Relaxed crystal structures

Hf (P63/mmc), relaxed in PBE:
{"group": "P6_3/mmc", "cell": {"a": 3.204, "c": 5.069}, "sites": [["Hf", "2c", "1/3", "2/3", 0.25]]}

Hf4Os3Ir (Im-3m), relaxed in PBE:
{"group": "Im-3m", "cell": {"a": 6.531}, "sites": [["Hf", "8c", 0.25, 0.25, 0.25], ["Os", "6b", 0, 0.5, 0.5], ["Ir", "2a", 0, 0, 0]]}

Hf5Os4Ir (P4/mmm), relaxed in PBE:
{"group": "P4/mmm", "cell": {"a": 3.276, "c": 16.197}, "sites": [["Ir", "1a", 0, 0, 0], ["Hf", "2h", 0.5, 0.5, 0.0999], ["Os", "2g", 0, 0, 0.1986], ["Hf", "2h", 0.5, 0.5, 0.3], ["Os", "2g", 0, 0, 0.3996], ["Hf", "1d", 0.5, 0.5, 0.5]]}

Hf5WOs4 (P4/mmm), relaxed in PBE:
{"group": "P4/mmm", "cell": {"a": 3.264, "c": 16.499}, "sites": [["W", "1a", 0, 0, 0], ["Hf", "2h", 0.5, 0.5, 0.104], ["Os", "2g", 0, 0, 0.2043], ["Hf", "2h", 0.5, 0.5, 0.3018], ["Os", "2g", 0, 0, 0.4014], ["Hf", "1d", 0.5, 0.5, 0.5]]}

Hf5Ir3 (P63/mcm), relaxed in PBE:
{"group": "P6_3/mcm", "cell": {"a": 7.992, "c": 5.519}, "sites": [["Hf", "4d", "1/3", "2/3", 0], ["Hf", "6g", 0.2408, 0, 0.25], ["Ir", "6g", 0.6009, 0, 0.25]]}
